Relaxed structures from a DFT study of S on Si's site at the intrinsic stacking fault on (111) in Si (Fd-3m)

They can include metastable forms, forms that only their symmetry keeps from distorting, and reference structures, such as a clean host or a free molecule. Many lattices were held, and may come from another functional. Learned potentials proposed many of the starting structures, and made any amorphous part.

A periodic cell with the fault and a point defect at one site (1 S and 191 Si atoms), relaxed in r2SCAN:
192
Lattice="11.54 -6.6626 0 0 13.3252 0 0 0 25.1684" pbc="T T T"
Si 9.599 -3.331 2.324
Si 3.85 0.013 2.325
Si 7.693 0 2.333
Si 11.538 -0.013 2.333
Si 1.938 3.327 2.324
Si 5.779 3.336 2.334
Si 9.626 3.317 2.324
Si 3.848 6.661 2.333
Si 7.688 6.676 2.324
S 11.538 6.657 2.33
Si 1.915 9.977 2.324
Si 5.759 9.997 2.334
Si 11.536 -4.331 3.15
Si 5.762 -1.109 3.118
Si 9.616 -1.116 3.12
Si 3.855 2.225 3.118
Si 7.698 2.223 3.119
Si 1.922 5.544 3.118
Si 9.525 5.497 3.15
Si 5.776 5.554 3.119
Si -0.001 8.87 3.117
Si 3.843 8.883 3.12
Si 7.683 8.888 3.117
Si 2.016 12.154 3.15
Si 11.538 -4.454 5.482
Si 5.765 -1.109 5.471
Si 9.615 -1.117 5.473
Si 3.848 2.22 5.474
Si 7.697 2.221 5.472
Si 1.923 5.545 5.471
Si 5.773 5.554 5.472
Si 9.626 5.556 5.483
Si -0.001 8.879 5.474
Si 3.841 8.883 5.473
Si 7.69 8.883 5.473
Si 1.913 12.218 5.483
Si 7.688 -2.221 6.259
Si 1.924 1.11 6.263
Si 5.772 1.112 6.258
Si 9.616 1.105 6.259
Si -0.001 4.437 6.253
Si 3.85 4.441 6.258
Si 7.696 4.442 6.253
Si 1.922 7.767 6.259
Si 5.766 7.774 6.259
Si 9.614 7.773 6.264
Si -0.001 11.1 6.264
Si 3.843 11.105 6.253
Si 7.69 -2.223 8.613
Si 11.538 -2.223 8.612
Si 1.923 1.109 8.616
Si 5.769 1.11 8.613
Si 9.616 1.108 8.613
Si 3.847 4.44 8.613
Si 7.693 4.441 8.612
Si 11.539 4.439 8.618
Si 1.921 7.77 8.613
Si 5.768 7.773 8.613
Si 9.615 7.772 8.617
Si 3.844 11.103 8.613
Si 9.615 -3.332 9.403
Si 3.847 -0.002 9.403
Si 7.692 -0.002 9.402
Si 1.923 3.331 9.403
Si 5.769 3.33 9.403
Si 9.615 3.329 9.403
Si -0.001 6.66 9.403
Si 3.846 6.661 9.402
Si 7.691 6.661 9.403
Si 1.923 9.991 9.403
Si 5.768 9.993 9.403
Si -0.001 13.324 9.403
Si 9.616 -3.333 11.775
Si 3.846 -0.001 11.775
Si 7.693 -0.001 11.775
Si 1.923 3.33 11.775
Si 5.77 3.33 11.775
Si 9.616 3.33 11.775
Si 0 6.661 11.775
Si 3.846 6.661 11.775
Si 7.693 6.661 11.775
Si 1.923 9.993 11.775
Si 5.77 9.993 11.775
Si 0 13.324 11.776
Si 3.846 -2.222 12.568
Si 7.693 -2.222 12.568
Si 1.923 1.109 12.568
Si 5.769 1.109 12.568
Si 9.616 1.109 12.568
Si 0 4.441 12.568
Si 3.846 4.44 12.568
Si 7.693 4.44 12.568
Si 1.923 7.772 12.568
Si 5.77 7.772 12.568
Si 9.616 7.772 12.568
Si 0 11.103 12.568
Si 9.617 -5.553 14.941
Si 3.848 -2.222 14.941
Si 7.694 -2.222 14.94
Si 1.923 1.109 14.94
Si 5.77 1.109 14.941
Si 9.617 1.11 14.94
Si 0 4.441 14.941
Si 3.847 4.44 14.941
Si 7.693 4.441 14.941
Si 1.924 7.772 14.94
Si 5.771 7.772 14.941
Si 0.001 11.103 14.941
Si 5.771 -3.332 15.729
Si 9.618 -3.333 15.73
Si 0.001 -0.001 15.731
Si 3.847 -0.001 15.73
Si 7.694 -0.001 15.729
Si 1.924 3.33 15.73
Si 5.77 3.33 15.73
Si 9.618 3.331 15.73
Si 0.001 6.662 15.729
Si 3.847 6.662 15.729
Si 7.695 6.662 15.73
Si 1.924 9.994 15.73
Si 5.772 -3.333 18.084
Si 9.618 -3.333 18.085
Si 0.001 -0.001 18.086
Si 3.847 -0.001 18.085
Si 7.694 -0.001 18.083
Si 1.924 3.33 18.084
Si 5.77 3.33 18.084
Si 9.618 3.331 18.085
Si 0.001 6.663 18.084
Si 3.847 6.662 18.083
Si 7.695 6.662 18.085
Si 1.924 9.994 18.085
Si 7.695 -4.443 18.869
Si 1.924 -1.111 18.872
Si 5.771 -1.111 18.868
Si 9.618 -1.111 18.868
Si 0.001 2.22 18.871
Si 3.847 2.22 18.869
Si 7.694 2.221 18.868
Si 1.924 5.551 18.867
Si 5.771 5.551 18.868
Si 9.618 5.552 18.872
Si 0.001 8.884 18.869
Si 3.848 8.883 18.868
Si 7.694 -4.442 21.226
Si 1.924 -1.111 21.229
Si 5.771 -1.112 21.223
Si 9.618 -1.111 21.223
Si 0.001 2.22 21.229
Si 3.848 2.22 21.225
Si 7.693 2.22 21.223
Si 1.924 5.552 21.223
Si 5.77 5.551 21.223
Si 9.617 5.551 21.23
Si 0.001 8.882 21.226
Si 3.848 8.883 21.223
Si 9.622 -5.555 22.015
Si 3.849 -2.223 22.008
Si 7.694 -2.221 22.006
Si 1.92 1.108 22.015
Si 5.772 1.11 22.006
Si 9.617 1.109 22.006
Si 0.001 4.443 22.008
Si 3.848 4.442 22.006
Si 7.693 4.44 22.008
Si 1.925 7.771 22.006
Si 5.77 7.772 22.006
Si 0.001 11.108 22.015
Si 9.606 -5.547 24.375
Si 3.847 -2.222 24.363
Si 7.689 -2.218 24.36
Si 1.936 1.116 24.374
Si 5.776 1.112 24.361
Si 9.616 1.104 24.361
Si 0.001 4.441 24.363
Si 3.851 4.444 24.361
Si 7.694 4.441 24.362
Si 1.925 7.766 24.36
Si 5.765 7.774 24.361
Si 0.001 11.089 24.374
Si 5.77 -3.332 25.148
Si 9.612 -3.326 25.144
Si 3.855 0.001 25.144
Si 7.693 -0.001 25.148
Si 1.929 3.336 25.144
Si 5.771 3.331 25.147
Si 9.614 3.322 25.143
Si 0.001 6.661 25.147
Si 3.847 6.661 25.148
Si 7.686 6.663 25.144
Si 1.927 9.984 25.144
Si 0.001 13.323 25.053

A periodic cell with the fault and a point defect at one site (1 S and 191 Si atoms), relaxed in r2SCAN:
192
Lattice="11.54 -6.6626 0 0 13.3252 0 0 0 25.1684" pbc="T T T"
Si 5.772 -3.333 2.333
Si 9.615 -3.323 2.335
Si 3.856 -0.003 2.337
Si 7.695 0 2.332
Si 1.928 3.338 2.336
Si 5.771 3.33 2.333
Si 9.613 3.325 2.336
Si 0.001 6.662 2.333
Si 3.849 6.662 2.332
Si 7.687 6.66 2.335
Si 1.931 9.987 2.336
Si 0.001 0 2.43
Si 7.695 -4.443 3.117
Si 1.937 -1.119 3.107
Si 5.777 -1.113 3.119
Si 9.617 -1.105 3.12
Si 0.001 2.235 3.106
Si 3.848 2.22 3.119
Si 7.69 2.216 3.119
Si 5.767 5.549 3.12
Si 9.605 5.544 3.107
Si 1.926 5.557 3.119
Si 0.001 8.883 3.118
Si 3.853 8.878 3.12
Si 5.771 -1.113 5.474
Si 9.616 -1.112 5.474
Si 0 2.215 5.465
Si 3.848 2.219 5.473
Si 7.693 2.217 5.473
Si 5.77 5.55 5.474
Si 1.924 5.551 5.473
Si 9.62 5.552 5.466
Si 0 8.88 5.472
Si 3.847 8.88 5.474
Si 7.693 8.882 5.472
Si 1.92 12.215 5.465
Si 1.923 1.108 6.25
Si 9.617 7.771 6.25
Si 7.693 -2.224 6.256
Si 5.77 1.108 6.256
Si 9.618 1.107 6.256
Si 0 4.441 6.254
Si 3.848 4.439 6.256
Si 7.693 4.438 6.255
Si 1.923 7.77 6.256
Si 5.771 7.771 6.256
Si 0 11.102 6.25
Si 3.848 11.101 6.254
Si 7.694 -2.224 8.61
Si 1.923 1.107 8.606
Si 5.769 1.108 8.61
Si 9.617 1.108 8.61
Si 0 4.439 8.608
Si 3.846 4.438 8.61
Si 7.693 4.439 8.609
Si 1.923 7.77 8.61
Si 5.77 7.77 8.61
Si 9.617 7.769 8.606
Si 0 11.101 8.606
Si 3.847 11.101 8.609
Si 9.617 -3.335 9.397
Si 3.846 -0.003 9.397
Si 7.693 -0.003 9.398
Si 1.923 3.327 9.397
Si 5.77 3.329 9.399
Si 9.617 3.329 9.397
Si 0 6.659 9.398
Si 3.847 6.66 9.398
Si 7.694 6.66 9.397
Si 1.924 9.992 9.397
Si 5.771 9.991 9.399
Si 0 13.322 9.396
Si 5.772 -3.334 11.77
Si 9.618 -3.334 11.77
Si 3.848 -0.002 11.77
Si 7.695 -0.002 11.771
Si 1.924 3.328 11.77
Si 5.771 3.329 11.77
Si 9.618 3.33 11.77
Si 0.001 6.661 11.77
Si 3.848 6.66 11.771
Si 7.696 6.661 11.77
Si 1.925 9.992 11.77
Si 0.002 13.323 11.77
Si 3.849 -2.223 12.563
Si 7.695 -2.223 12.563
Si 1.925 1.108 12.563
Si 5.771 1.108 12.563
Si 9.618 1.109 12.563
Si 0.001 4.44 12.562
Si 3.847 4.439 12.563
Si 7.694 4.44 12.562
Si 1.925 7.771 12.563
Si 5.772 7.771 12.563
Si 9.618 7.771 12.563
Si 0.002 11.102 12.563
Si 9.62 -5.552 14.936
Si 3.849 -2.221 14.935
Si 7.696 -2.221 14.936
Si 1.926 1.11 14.936
Si 5.772 1.11 14.936
Si 9.619 1.111 14.936
Si 0.003 4.442 14.935
Si 3.849 4.441 14.936
Si 7.696 4.441 14.935
Si 1.926 7.773 14.936
Si 5.773 7.773 14.936
Si 0.003 11.104 14.936
Si 5.773 -3.331 15.725
Si 9.62 -3.331 15.725
Si 0.003 0 15.725
Si 3.85 0 15.725
Si 7.696 0 15.725
Si 1.926 3.331 15.725
Si 5.773 3.331 15.725
Si 9.619 3.332 15.725
Si 0.003 6.663 15.725
Si 3.85 6.663 15.725
Si 7.696 6.662 15.725
Si 1.927 9.994 15.725
Si 5.774 -3.331 18.079
Si 9.619 -3.328 18.079
Si 0.003 0.002 18.079
Si 3.851 0.002 18.079
Si 7.696 0.001 18.08
Si 1.927 3.334 18.079
Si 5.772 3.332 18.08
Si 9.619 3.331 18.079
Si 0.003 6.666 18.079
Si 3.85 6.664 18.08
Si 7.695 6.664 18.079
Si 1.927 9.994 18.079
Si 7.698 -4.44 18.864
Si 1.927 -1.109 18.861
Si 5.773 -1.11 18.865
Si 9.621 -1.107 18.865
Si 0.004 2.224 18.86
Si 3.849 2.222 18.866
Si 7.695 2.222 18.865
Si 1.926 5.556 18.865
Si 5.773 5.553 18.865
Si 9.619 5.553 18.861
Si 0.003 8.887 18.865
Si 3.851 8.886 18.865
Si 7.699 -4.441 21.226
Si 1.928 -1.11 21.215
Si 5.776 -1.111 21.221
Si 9.621 -1.104 21.221
Si 0.003 2.226 21.215
Si 3.846 2.22 21.227
Si 7.692 2.222 21.221
Si 1.926 5.559 21.221
Si 5.77 5.551 21.221
Si 9.618 5.553 21.216
Si 0.003 8.89 21.227
Si 3.854 8.884 21.221
Si 9.629 -5.555 21.997
Si 3.852 -2.22 22.007
Si 7.701 -2.22 22.007
Si 1.916 1.106 21.998
Si 5.769 1.109 22.009
Si 9.619 1.118 22.009
Si 0.004 4.447 22.006
Si 3.845 4.442 22.009
Si 7.694 4.443 22.006
Si 1.927 7.78 22.008
Si 5.777 7.772 22.009
Si 0.004 11.118 21.999
Si 9.524 -5.492 24.328
Si 2.017 1.162 24.331
Si 0.008 10.997 24.331
Si 3.86 -2.226 24.363
Si 7.7 -2.221 24.36
Si 5.766 1.109 24.361
Si 9.62 1.119 24.363
Si 3.843 4.439 24.361
Si 7.687 4.438 24.362
Si 0.003 4.455 24.363
Si 1.926 7.778 24.36
Si 5.779 7.771 24.362
Si 5.784 -3.335 25.147
Si 7.694 0.001 25.148
Si 5.763 3.327 25.147
Si 0.003 6.675 25.147
Si 3.848 6.663 25.148
Si 9.627 -3.315 25.155
S 0.008 0.001 25.154
Si 3.856 -0.014 25.156
Si 1.916 3.343 25.156
Si 9.605 3.336 25.155
Si 7.692 6.65 25.155
Si 1.944 9.994 25.156
